Relaxed structures from a DFT study of the asymmetric 45.0° tilt grain boundary about [110], (-2 2 7)/(-5 5 3) in bcc Mo

They can include metastable forms and reference structures, such as a clean host or a free molecule. Learned potentials proposed many of the starting structures, and made any amorphous part.

A form of the boundary (Mo476), relaxed in r2SCAN:
476
Lattice="8.9117 0 0.0019 2.2279 16.9668 0.0059 -2.2307 -5.6052 49.7618" pbc="T T T"
Mo 0 0 0
Mo 4.456 0 0
Mo 4.456 12.214 0.218
Mo 8.911 12.213 0.216
Mo 2.228 7.438 0.408
Mo 6.683 7.438 0.407
Mo 4.456 2.674 0.612
Mo 8.912 2.674 0.612
Mo 4.456 14.888 0.837
Mo 8.912 14.887 0.837
Mo 2.228 10.129 1.044
Mo 6.684 10.128 1.044
Mo 4.457 5.352 1.235
Mo 8.911 5.353 1.235
Mo 2.228 0.598 1.459
Mo 6.684 0.597 1.455
Mo 2.228 12.812 1.678
Mo 6.684 12.812 1.677
Mo 4.456 8.038 1.864
Mo 8.912 8.037 1.862
Mo 2.228 3.277 2.077
Mo 6.684 3.276 2.08
Mo 2.229 15.489 2.298
Mo 6.683 15.49 2.298
Mo 4.456 10.731 2.499
Mo 8.912 10.729 2.499
Mo 2.228 5.949 2.69
Mo 6.684 5.95 2.69
Mo 4.457 1.195 2.912
Mo 8.912 1.195 2.913
Mo 4.456 13.411 3.137
Mo 8.912 13.407 3.127
Mo 2.229 8.637 3.314
Mo 6.684 8.638 3.312
Mo 4.456 3.866 3.521
Mo 8.913 3.865 3.52
Mo 4.456 16.082 3.753
Mo 8.912 16.079 3.75
Mo 2.229 11.332 3.957
Mo 6.683 11.332 3.957
Mo 4.458 6.547 4.134
Mo 8.911 6.547 4.135
Mo 2.228 1.79 4.376
Mo 6.684 1.793 4.373
Mo 2.233 14.009 4.601
Mo 6.68 14.009 4.6
Mo 4.456 9.235 4.769
Mo 8.911 9.231 4.762
Mo 2.229 4.481 5.001
Mo 6.684 4.476 5.005
Mo 0.002 -0.297 5.211
Mo 4.455 -0.297 5.211
Mo 4.457 11.935 5.426
Mo 8.913 11.933 5.422
Mo 2.229 7.142 5.579
Mo 6.684 7.14 5.581
Mo 4.457 2.386 5.825
Mo 8.912 2.388 5.826
Mo 8.912 14.594 6.044
Mo 4.456 14.603 6.079
Mo 2.231 9.832 6.203
Mo 6.681 9.832 6.202
Mo 4.457 5.057 6.431
Mo 8.911 5.055 6.428
Mo 2.228 0.308 6.648
Mo 6.684 0.308 6.634
Mo 2.224 12.531 6.896
Mo 6.688 12.531 6.896
Mo 4.455 7.727 7.019
Mo 8.913 7.727 7.02
Mo 2.228 2.997 7.281
Mo 6.684 2.989 7.295
Mo 2.252 15.19 7.539
Mo 6.661 15.189 7.539
Mo 8.912 10.427 7.64
Mo 4.456 10.44 7.655
Mo 2.23 5.665 7.933
Mo 6.682 5.669 7.931
Mo 0.012 0.875 8.092
Mo 4.444 0.877 8.092
Mo 2.231 8.308 8.437
Mo 6.682 8.308 8.439
Mo 4.456 13.13 8.395
Mo 8.912 13.115 8.378
Mo 4.468 3.626 8.727
Mo 8.9 3.631 8.725
Mo 8.911 15.794 8.839
Mo 4.456 15.751 9.037
Mo 2.238 11.046 9.058
Mo 6.674 11.046 9.058
Mo 4.461 6.314 9.287
Mo 8.908 6.308 9.285
Mo 6.684 1.421 9.512
Mo 2.227 1.514 9.468
Mo 4.456 8.882 9.869
Mo 8.913 8.875 9.874
Mo 2.171 13.749 9.925
Mo 6.741 13.749 9.926
Mo 2.228 4.221 10.3
Mo 6.682 4.191 10.325
Mo 8.912 11.471 10.525
Mo 0.212 -0.574 10.594
Mo 4.244 -0.574 10.593
Mo 4.457 11.553 10.603
Mo 0.015 2.047 10.794
Mo 4.44 2.046 10.794
Mo 2.232 9.438 11.092
Mo 6.68 9.436 11.093
Mo 6.684 -1.108 11.327
Mo 4.457 5.149 11.484
Mo 8.911 5.147 11.482
Mo 4.457 14.109 11.459
Mo 2.233 6.8 11.858
Mo 6.679 6.803 11.858
Mo 2.259 12.032 11.93
Mo 6.655 12.031 11.931
Mo 2.228 1.637 12.257
Mo 6.685 1.58 12.259
Mo 8.914 13.41 12.46
Mo 4.456 8.169 12.57
Mo 8.913 8.177 12.566
Mo 2.241 14.799 12.911
Mo 6.673 14.797 12.911
Mo 4.464 3.111 13.046
Mo 8.907 3.113 13.046
Mo 2.23 -0.73 13.467
Mo 2.23 4.516 13.469
Mo 6.685 4.513 13.475
Mo 2.239 9.671 13.481
Mo 6.676 9.671 13.482
Mo 6.686 -0.691 13.776
Mo 8.914 11.119 13.848
Mo 4.457 11.2 13.808
Mo 4.459 5.979 14.081
Mo 8.912 5.982 14.076
Mo 0.018 0.718 14.187
Mo 4.442 0.716 14.188
Mo 2.25 12.578 14.527
Mo 6.666 12.578 14.527
Mo 2.232 7.352 14.691
Mo 6.683 7.352 14.691
Mo 2.23 2.179 14.905
Mo 6.686 2.196 14.937
Mo 4.458 14.016 15.01
Mo 8.914 13.989 15.089
Mo 4.458 8.828 15.344
Mo 8.913 8.824 15.343
Mo 4.453 3.635 15.549
Mo 8.917 3.635 15.549
Mo 0.031 -1.511 15.688
Mo 4.428 -1.511 15.688
Mo 2.235 10.266 15.957
Mo 6.681 10.266 15.958
Mo 2.229 5.089 16.138
Mo 6.686 5.091 16.144
Mo 2.23 -0.097 16.278
Mo 6.686 -0.102 16.326
Mo 4.458 11.712 16.549
Mo 8.914 11.706 16.543
Mo 4.458 6.524 16.746
Mo 8.913 6.524 16.744
Mo 0.009 1.34 16.948
Mo 4.451 1.34 16.948
Mo 2.233 13.154 17.139
Mo 6.683 13.153 17.139
Mo 2.232 7.964 17.389
Mo 6.684 7.964 17.389
Mo 2.23 2.774 17.566
Mo 6.686 2.779 17.57
Mo 4.458 14.587 17.76
Mo 8.914 14.587 17.771
Mo 4.458 9.411 17.99
Mo 8.914 9.409 17.992
Mo 4.457 4.226 18.205
Mo 8.915 4.226 18.205
Mo 0.009 -0.948 18.372
Mo 4.451 -0.948 18.372
Mo 2.23 10.856 18.615
Mo 6.686 10.856 18.615
Mo 2.23 5.664 18.812
Mo 6.687 5.666 18.814
Mo 2.23 0.488 19.006
Mo 6.686 0.494 19.009
Mo 4.458 12.295 19.206
Mo 8.914 12.293 19.215
Mo 4.458 7.11 19.439
Mo 8.914 7.111 19.439
Mo 0.003 1.928 19.629
Mo 4.458 1.928 19.629
Mo 2.235 13.736 19.831
Mo 6.682 13.736 19.832
Mo 2.231 8.549 20.049
Mo 6.686 8.55 20.049
Mo 2.231 3.368 20.258
Mo 6.686 3.371 20.259
Mo 2.231 -1.8 20.444
Mo 6.687 -1.798 20.444
Mo 4.458 9.994 20.67
Mo 8.915 9.996 20.669
Mo 4.458 4.809 20.869
Mo 8.915 4.808 20.87
Mo 0.004 -0.361 21.072
Mo 4.458 -0.362 21.072
Mo 2.233 11.431 21.274
Mo 6.684 11.431 21.274
Mo 2.231 6.251 21.491
Mo 6.687 6.252 21.491
Mo 2.231 1.074 21.685
Mo 6.687 1.073 21.686
Mo 4.459 12.874 21.898
Mo 8.915 12.874 21.896
Mo 4.459 7.691 22.103
Mo 8.915 7.69 22.103
Mo 0.003 2.515 22.313
Mo 4.459 2.515 22.314
Mo 2.231 14.308 22.509
Mo 6.688 14.308 22.509
Mo 2.231 9.136 22.724
Mo 6.687 9.136 22.724
Mo 2.232 3.953 22.925
Mo 6.687 3.953 22.924
Mo 2.232 -1.217 23.135
Mo 6.687 -1.218 23.133
Mo 4.459 10.574 23.333
Mo 8.915 10.573 23.332
Mo 0.003 5.397 23.545
Mo 4.46 5.397 23.547
Mo 0.004 0.218 23.744
Mo 4.459 0.218 23.744
Mo 2.231 12.016 23.959
Mo 6.688 12.016 23.96
Mo 2.231 6.835 24.158
Mo 6.687 6.835 24.159
Mo 2.231 1.66 24.373
Mo 6.688 1.66 24.372
Mo 4.459 13.452 24.567
Mo 8.915 13.451 24.569
Mo 4.46 8.28 24.783
Mo 8.915 8.28 24.783
Mo 0.004 3.097 24.981
Mo 4.46 3.097 24.981
Mo 0.004 -2.073 25.195
Mo 4.46 -2.075 25.197
Mo 2.231 9.718 25.392
Mo 6.688 9.717 25.391
Mo 2.232 4.543 25.605
Mo 6.688 4.542 25.606
Mo 2.231 -0.638 25.804
Mo 6.688 -0.638 25.805
Mo 4.46 11.159 26.02
Mo 8.915 11.159 26.02
Mo 0.004 5.98 26.217
Mo 4.459 5.98 26.217
Mo 0.004 0.804 26.432
Mo 4.46 0.804 26.431
Mo 2.232 12.595 26.631
Mo 6.688 12.594 26.629
Mo 2.233 7.424 26.84
Mo 6.688 7.424 26.84
Mo 2.232 2.241 27.04
Mo 6.688 2.242 27.04
Mo 2.231 -2.93 27.255
Mo 6.689 -2.93 27.255
Mo 4.46 8.863 27.45
Mo 8.916 8.862 27.451
Mo 0.005 3.687 27.661
Mo 4.46 3.686 27.661
Mo 0.004 -1.497 27.868
Mo 4.46 -1.497 27.866
Mo 2.233 10.305 28.078
Mo 6.688 10.303 28.079
Mo 2.233 5.125 28.273
Mo 6.688 5.126 28.273
Mo 2.235 -0.054 28.49
Mo 6.686 -0.053 28.49
Mo 4.462 11.739 28.692
Mo 8.915 11.738 28.692
Mo 0.004 6.57 28.894
Mo 4.461 6.568 28.895
Mo 0.004 1.382 29.095
Mo 4.461 1.384 29.094
Mo 2.233 13.176 29.32
Mo 6.689 13.177 29.32
Mo 2.233 8.006 29.505
Mo 6.689 8.009 29.506
Mo 2.233 2.828 29.715
Mo 6.688 2.828 29.715
Mo 2.237 -2.359 29.932
Mo 6.685 -2.359 29.933
Mo 4.462 9.449 30.135
Mo 8.916 9.45 30.135
Mo 0.005 4.266 30.325
Mo 4.461 4.268 30.325
Mo 0.005 -0.916 30.549
Mo 4.461 -0.917 30.558
Mo 2.233 10.883 30.755
Mo 6.689 10.889 30.758
Mo 2.233 5.711 30.95
Mo 6.689 5.713 30.952
Mo 2.233 0.522 31.149
Mo 6.689 0.522 31.149
Mo 4.468 12.326 31.392
Mo 8.91 12.325 31.392
Mo 0.004 7.151 31.559
Mo 4.462 7.152 31.559
Mo 0.005 1.968 31.772
Mo 4.462 1.967 31.774
Mo 0.006 -3.209 31.993
Mo 4.461 -3.21 32.004
Mo 2.233 8.598 32.194
Mo 6.69 8.603 32.198
Mo 2.235 3.414 32.375
Mo 6.687 3.414 32.375
Mo 2.237 -1.776 32.625
Mo 6.686 -1.776 32.625
Mo 4.468 10.038 32.816
Mo 8.91 10.038 32.816
Mo 0.006 4.853 33.02
Mo 4.461 4.853 33.018
Mo 0.005 -0.329 33.221
Mo 4.461 -0.335 33.215
Mo 2.233 11.479 33.438
Mo 6.689 11.475 33.486
Mo 2.233 6.286 33.62
Mo 6.69 6.288 33.626
Mo 2.239 1.112 33.806
Mo 6.684 1.112 33.807
Mo 4.491 12.888 34.076
Mo 8.888 12.888 34.076
Mo 0.002 7.742 34.215
Mo 4.466 7.743 34.215
Mo 4.461 2.549 34.42
Mo 0.006 2.553 34.421
Mo 0.006 -2.611 34.675
Mo 4.461 -2.639 34.754
Mo 2.233 9.182 34.827
Mo 6.689 9.198 34.859
Mo 2.236 4.025 35.073
Mo 6.687 4.025 35.073
Mo 2.253 -1.201 35.237
Mo 6.669 -1.201 35.237
Mo 4.478 10.661 35.576
Mo 8.901 10.659 35.577
Mo 0.007 5.395 35.688
Mo 4.46 5.398 35.683
Mo 0.005 0.258 35.916
Mo 4.462 0.177 35.956
Mo 2.234 12.068 35.988
Mo 2.244 1.706 36.282
Mo 6.68 1.706 36.283
Mo 2.234 6.864 36.289
Mo 6.69 6.862 36.295
Mo 6.69 12.107 36.297
Mo 0.013 8.265 36.718
Mo 4.456 8.267 36.718
Mo 2.246 -3.42 36.853
Mo 6.678 -3.422 36.853
Mo 0.007 3.2 37.198
Mo 4.463 3.209 37.194
Mo 0.006 -2.032 37.304
Mo 6.691 9.74 37.507
Mo 2.235 9.797 37.505
Mo 2.265 -0.654 37.833
Mo 6.66 -0.654 37.834
Mo 2.24 4.574 37.906
Mo 6.686 4.577 37.906
Mo 4.463 -2.732 38.305
Mo 0.008 6.23 38.282
Mo 4.462 6.228 38.28
Mo 2.235 12.485 38.437
Mo 2.239 1.941 38.671
Mo 6.688 1.939 38.673
Mo 4.48 9.331 38.97
Mo 8.904 9.33 38.97
Mo 4.463 -0.176 39.161
Mo 0.008 -0.094 39.239
Mo 4.675 11.951 39.171
Mo 8.707 11.951 39.17
Mo 2.237 7.186 39.439
Mo 6.691 7.156 39.464
Mo 2.178 -2.371 39.838
Mo 6.748 -2.372 39.839
Mo 0.007 2.503 39.89
Mo 4.463 2.495 39.895
Mo 6.693 9.863 40.296
Mo 2.235 9.957 40.252
Mo 0.012 5.07 40.479
Mo 4.459 5.063 40.477
Mo 4.463 -4.374 40.727
Mo 2.245 0.332 40.706
Mo 6.681 0.332 40.706
Mo 0.008 -4.417 40.925
Mo 0.019 7.747 41.039
Mo 4.452 7.751 41.037
Mo 2.237 3.069 41.325
Mo 6.688 3.069 41.327
Mo 4.463 -1.753 41.369
Mo 0.007 -1.738 41.387
Mo 4.475 10.5 41.672
Mo 8.908 10.502 41.672
Mo 2.237 5.708 41.833
Mo 6.689 5.712 41.831
Mo 4.463 0.937 42.109
Mo 0.008 0.951 42.124
Mo 2.259 -3.812 42.225
Mo 6.667 -3.812 42.225
Mo 2.235 8.388 42.469
Mo 6.691 8.38 42.483
Mo 0.006 3.65 42.744
Mo 4.464 3.65 42.745
Mo 2.231 -1.154 42.868
Mo 6.695 -1.154 42.868
Mo 2.235 11.07 43.13
Mo 6.691 11.069 43.116
Mo 0.008 6.322 43.336
Mo 4.462 6.32 43.333
Mo 2.238 1.546 43.562
Mo 6.688 1.545 43.561
Mo 0.007 -3.217 43.72
Mo 4.463 -3.226 43.685
Mo 0.008 8.99 43.938
Mo 4.463 8.991 43.939
Mo 2.235 4.237 44.183
Mo 6.691 4.235 44.185
Mo 0.007 -0.556 44.342
Mo 4.463 -0.558 44.338
Mo 4.464 11.674 44.553
Mo 8.918 11.675 44.553
Mo 2.235 6.901 44.759
Mo 6.691 6.896 44.763
Mo 0.008 2.146 45.002
Mo 4.463 2.143 44.995
Mo 2.239 -2.632 45.164
Mo 6.686 -2.632 45.163
Mo 2.235 9.584 45.391
Mo 6.691 9.587 45.388
Mo 0.008 4.83 45.629
Mo 4.461 4.831 45.63
Mo 2.236 0.046 45.808
Mo 6.69 0.046 45.807
Mo 0.007 -4.702 46.014
Mo 4.463 -4.704 46.011
Mo 0.006 7.512 46.244
Mo 4.464 7.511 46.243
Mo 2.235 2.739 46.452
Mo 6.691 2.74 46.45
Mo 0.007 -2.03 46.637
Mo 4.463 -2.033 46.627
Mo 0.008 10.182 46.851
Mo 4.463 10.183 46.852
Mo 2.235 5.428 47.074
Mo 6.691 5.429 47.074
Mo 0.007 0.648 47.265
Mo 4.463 0.647 47.265
Mo 2.236 -4.112 47.466
Mo 6.69 -4.112 47.466
Mo 2.235 8.102 47.684
Mo 6.691 8.1 47.687
Mo 0.008 3.34 47.902
Mo 4.463 3.339 47.901
Mo 2.236 -1.434 48.087
Mo 6.691 -1.435 48.086
Mo 2.235 10.781 48.309
Mo 6.691 10.78 48.305
Mo 0.008 6.025 48.529
Mo 4.463 6.026 48.529
Mo 2.235 1.249 48.72
Mo 6.691 1.249 48.72
Mo 0.007 -3.509 48.927
Mo 4.463 -3.51 48.927
Mo 0.008 8.704 49.152
Mo 4.463 8.704 49.152
Mo 2.236 3.94 49.357
Mo 6.691 3.94 49.356
Mo 0.008 -0.836 49.548
Mo 4.463 -0.836 49.546
